Relaxed structures: R-3m LiRhO2(0001) on Pa-3 SrN2O6(111)

12 cells of LiRhO2(0001) on 1 of SrN2O6(111), with [10-10] along [10-1]; the film is strained by +3.4% and +3.4% in the plane and −3.1% along its normal. The learned potential PET-MAD placed the film on the substrate, for up to three pairs of terminations. DFT then relaxed up to 6 Å on each side of the interface, with the rest of the substrate held and the rest of the film rigid, and the same atoms of each slab alone.

The strained slab of R-3m LiRhO2(0001) alone (48 Li, 96 O and 48 Rh atoms), relaxed in r2SCAN+rVV10:
192
Lattice="10.8668 0 0 -5.4334 9.411 0 0 0 30.24" pbc="T T F"
Li 1.747 0.505 6.526
Li 7.181 0.504 6.526
Li 1.748 3.641 6.526
Li 7.181 3.641 6.526
Li -3.686 6.779 6.526
Li 1.748 6.779 6.526
O 2.626 2.072 7.289
O 8.06 2.072 7.289
O -2.808 5.209 7.289
O 2.626 5.21 7.288
O -2.808 8.347 7.289
O 2.626 8.347 7.289
O 0.015 0.504 7.36
O 5.448 0.504 7.359
O 0.015 3.641 7.359
O 5.449 3.641 7.359
O 0.015 6.778 7.358
O 5.449 6.778 7.359
Rh 3.605 0.504 8.314
Rh 9.038 0.504 8.315
Rh -1.828 3.641 8.314
Rh 3.605 3.641 8.314
Rh -1.828 6.778 8.314
Rh 3.605 6.778 8.314
Rh 0.863 2.072 8.377
Rh 6.296 2.072 8.377
Rh 0.863 5.21 8.376
Rh 6.296 5.209 8.377
Rh -4.57 8.346 8.377
Rh 0.863 8.346 8.376
O 1.813 0.504 9.377
O 7.245 0.504 9.377
O -0.97 2.073 9.355
O 4.464 2.072 9.354
O 1.813 3.641 9.377
O 7.246 3.641 9.377
O -0.969 5.209 9.354
O 4.464 5.209 9.354
O -3.621 6.778 9.377
O 1.813 6.778 9.377
O -0.969 8.346 9.354
O 4.464 8.346 9.355
Li -0.024 0.509 10.619
Li 5.418 0.507 10.618
Li 2.69 2.074 10.583
Li 8.121 2.079 10.583
Li -0.027 3.646 10.619
Li 5.408 3.649 10.619
Li -2.746 5.214 10.582
Li 2.685 5.211 10.582
Li -0.026 6.785 10.619
Li 5.407 6.785 10.619
Li 2.689 8.349 10.583
Li -2.746 8.351 10.583
O 3.601 0.502 11.838
O 9.035 0.502 11.838
O 0.885 2.071 11.838
O 6.318 2.071 11.838
O -1.832 3.639 11.838
O 3.601 3.639 11.838
O 0.885 5.208 11.838
O 6.318 5.208 11.838
O -1.832 6.776 11.838
O 3.601 6.776 11.838
O -4.549 8.345 11.838
O 0.885 8.345 11.838
Rh 1.789 0.502 12.865
Rh 7.222 0.502 12.865
Rh -0.928 2.071 12.865
Rh 4.506 2.071 12.865
Rh 1.789 3.639 12.865
Rh 7.222 3.639 12.865
Rh -0.928 5.208 12.865
Rh 4.506 5.208 12.865
Rh -3.644 6.776 12.865
Rh 1.789 6.776 12.865
Rh -0.928 8.345 12.865
Rh 4.506 8.345 12.865
O -0.022 0.502 13.892
O 5.411 0.502 13.892
O 2.694 2.07 13.892
O 8.128 2.07 13.892
O -0.022 3.639 13.892
O 5.411 3.639 13.892
O -2.739 5.207 13.892
O 2.694 5.207 13.892
O -0.022 6.776 13.892
O 5.411 6.776 13.892
O -2.739 8.344 13.892
O 2.694 8.344 13.892
Li 3.6 0.502 15.12
Li 9.034 0.502 15.12
Li 0.883 2.071 15.12
Li 6.317 2.071 15.12
Li -1.833 3.639 15.12
Li 3.6 3.639 15.12
Li 0.884 5.208 15.12
Li 6.317 5.208 15.12
Li -1.833 6.776 15.12
Li 3.6 6.776 15.12
Li -4.55 8.345 15.12
Li 0.884 8.345 15.12
O 1.79 0.502 16.349
O 7.223 0.502 16.349
O -0.927 2.071 16.349
O 4.507 2.071 16.349
O 1.79 3.639 16.349
O 7.224 3.639 16.349
O -0.927 5.208 16.349
O 4.507 5.208 16.349
O -3.643 6.776 16.349
O 1.79 6.776 16.349
O -0.927 8.345 16.349
O 4.507 8.345 16.349
Rh -0.022 0.502 17.376
Rh 5.411 0.502 17.376
Rh 2.695 2.071 17.376
Rh 8.128 2.071 17.376
Rh -0.022 3.639 17.376
Rh 5.411 3.639 17.376
Rh -2.739 5.208 17.376
Rh 2.695 5.208 17.376
Rh -0.022 6.776 17.376
Rh 5.411 6.776 17.376
Rh -2.739 8.345 17.376
Rh 2.695 8.345 17.376
O 3.6 0.502 18.404
O 9.033 0.502 18.404
O 0.883 2.07 18.404
O 6.316 2.07 18.404
O -1.834 3.639 18.404
O 3.6 3.639 18.404
O 0.883 5.207 18.404
O 6.317 5.207 18.404
O -1.834 6.776 18.404
O 3.6 6.776 18.404
O -4.55 8.344 18.404
O 0.883 8.344 18.404
Li 1.793 0.5 19.624
Li 7.226 0.5 19.624
Li -0.918 2.077 19.598
Li 4.515 2.077 19.598
Li 1.793 3.637 19.624
Li 7.226 3.637 19.624
Li -0.918 5.214 19.598
Li 4.515 5.214 19.598
Li -3.64 6.774 19.624
Li 1.793 6.774 19.624
Li -0.918 8.351 19.598
Li 4.515 8.351 19.598
O 2.654 2.072 20.827
O 8.088 2.072 20.827
O -2.779 5.209 20.827
O 2.654 5.209 20.827
O -2.779 8.346 20.827
O 2.654 8.346 20.827
O 0.02 0.501 20.856
O 5.454 0.501 20.856
O 0.02 3.639 20.856
O 5.454 3.639 20.856
O 0.02 6.775 20.856
O 5.454 6.775 20.856
Rh 3.613 0.503 21.82
Rh 9.046 0.503 21.82
Rh -1.82 3.64 21.82
Rh 3.613 3.64 21.82
Rh -1.82 6.777 21.82
Rh 3.613 6.777 21.82
Rh 0.873 2.072 21.908
Rh 6.306 2.072 21.908
Rh 0.873 5.208 21.908
Rh 6.306 5.208 21.908
Rh -4.561 8.345 21.908
Rh 0.873 8.345 21.908
O 1.857 0.501 22.939
O 7.29 0.501 22.939
O -0.978 2.071 22.855
O 4.456 2.071 22.855
O 1.857 3.638 22.939
O 7.29 3.638 22.939
O -0.978 5.208 22.855
O 4.456 5.208 22.855
O -3.577 6.775 22.939
O 1.857 6.775 22.939
O -0.978 8.345 22.855
O 4.456 8.345 22.855
Li 2.742 2.072 23.679
Li 8.176 2.072 23.679
Li -2.691 5.209 23.679
Li 2.742 5.209 23.679
Li -2.691 8.346 23.679
Li 2.742 8.346 23.679
